Relaxed structures from a DFT study of gaseous GaS; name: gallium monosulfide

They can include metastable forms and fragments. An ion may have rearranged or come apart. Learned potentials proposed many of the starting structures.

The neutral form of GaS (1 Ga and 1 S atoms, doublet), relaxed in ωB97X-D3(BJ):
2
pbc="F F F"
Ga 0.557 -0.491 -0.719
S -0.557 0.491 0.719

The cation of GaS (1 Ga and 1 S atoms, charge +1, triplet), relaxed in ωB97X-D3(BJ):
2
pbc="F F F"
Ga 0.772 -0.682 -0.982
S -0.772 0.682 0.982

The anion of GaS (1 Ga and 1 S atoms, charge -1, singlet), relaxed in ωB97X-D3(BJ):
2
pbc="F F F"
Ga 0.556 -0.504 -0.744
S -0.556 0.504 0.744
